Relaxed surfaces of MoO3 (P212121)

Miller indices refer to the conventional cell with roughly a = 7.4 Å, b = 12.7 Å, c = 7.8 Å. A slab's termination, or an adsorbate's site, needn't be the most stable one. Unless it was free, the lattice is the bulk crystal's, which may come from another functional.

A (001) slab with H added as an adsorbate (HMo12O36, net moment 1 μB), relaxed in r2SCAN with the first 21 atoms held:
49
Lattice="7.298 0 0 0 12.7563 0 0 0 22.4093" pbc="T T F"
O 7.236 3.068 5.816
O 5.608 6.407 5.831
O 3.573 9.506 5.842
Mo 7.224 3.007 7.477
Mo 5.713 6.384 7.492
Mo 3.53 9.394 7.501
O 0.604 1.291 7.774
O 5.443 2.724 7.843
O 1.874 3.596 7.799
O 4.211 4.979 7.798
O 6.836 4.965 7.784
O 4.154 7.731 7.798
O 6.793 7.807 7.844
O 1.725 9.159 7.846
O 3.056 11.445 7.795
O 5.46 10.015 7.851
O 3.183 1.399 8.009
O 0.488 11.419 8.017
Mo 2.015 0.038 8.341
Mo 3.597 3.368 8.302
Mo 7.188 9.746 8.339
O 0.056 3.172 9.885
O 5.372 6.37 9.855
O 3.685 9.736 9.912
O 3.614 3.394 10.003
O 7.195 9.593 10.031
O 1.926 12.724 10.038
Mo 5.341 6.433 11.549
Mo 0.007 3.337 11.577
Mo 3.714 9.718 11.612
O 6.817 5.092 11.834
O 4.129 7.794 11.898
H 4.082 0.762 11.983
O 3.269 1.273 12.093
O 0.532 1.374 12.053
O 5.578 2.792 12.085
O 1.784 3.588 12.124
O 6.697 7.694 12.11
O 1.861 9.1 12.091
O 5.43 9.985 12.118
O 0.443 11.321 12.121
O 3.094 11.355 12.105
O 4.232 5.119 12.159
Mo 0.089 9.406 12.449
Mo 1.582 12.729 12.428
Mo 3.674 3.265 12.483
O 1.686 0.007 14.091
O 3.679 3.237 14.135
O 0.063 9.438 14.112

A (001) slab with H added as an adsorbate (HMo12O36, net moment 1 μB), relaxed in r2SCAN with the first 21 atoms held:
49
Lattice="7.298 0 0 0 12.7563 0 0 0 22.4093" pbc="T T F"
O 7.236 3.068 5.816
O 5.608 6.407 5.831
O 3.573 9.506 5.842
Mo 7.224 3.007 7.477
Mo 5.713 6.384 7.492
Mo 3.53 9.394 7.501
O 0.604 1.291 7.774
O 5.443 2.724 7.843
O 1.874 3.596 7.799
O 4.211 4.979 7.798
O 6.836 4.965 7.784
O 4.154 7.731 7.798
O 6.793 7.807 7.844
O 1.725 9.159 7.846
O 3.056 11.445 7.795
O 5.46 10.015 7.851
O 3.183 1.399 8.009
O 0.488 11.419 8.017
Mo 2.015 0.038 8.341
Mo 3.597 3.368 8.302
Mo 7.188 9.746 8.339
O 0.127 3.19 9.874
O 5.476 6.336 9.853
O 3.548 9.669 9.882
O 3.633 3.383 10.002
O 7.169 9.616 10.037
O 1.921 12.747 10.039
Mo 0.149 3.331 11.566
Mo 5.443 6.365 11.552
Mo 3.548 9.465 11.57
O 4.031 7.709 11.771
O 6.848 5.046 11.886
O 1.861 3.689 12.04
O 3.143 1.41 12.143
O 0.488 1.498 12.094
O 5.575 2.822 12.079
O 1.805 9.215 12.075
O 5.268 10.004 12.145
O 0.465 11.444 12.135
O 4.283 5.101 12.165
O 6.593 7.702 12.153
O 3.185 11.478 12.184
H 4.041 11.915 12.285
Mo 3.787 3.1 12.433
Mo 1.606 0.068 12.469
Mo 7.172 9.565 12.464
O 1.662 0.086 14.13
O 3.737 3.191 14.094
O 7.231 9.582 14.117
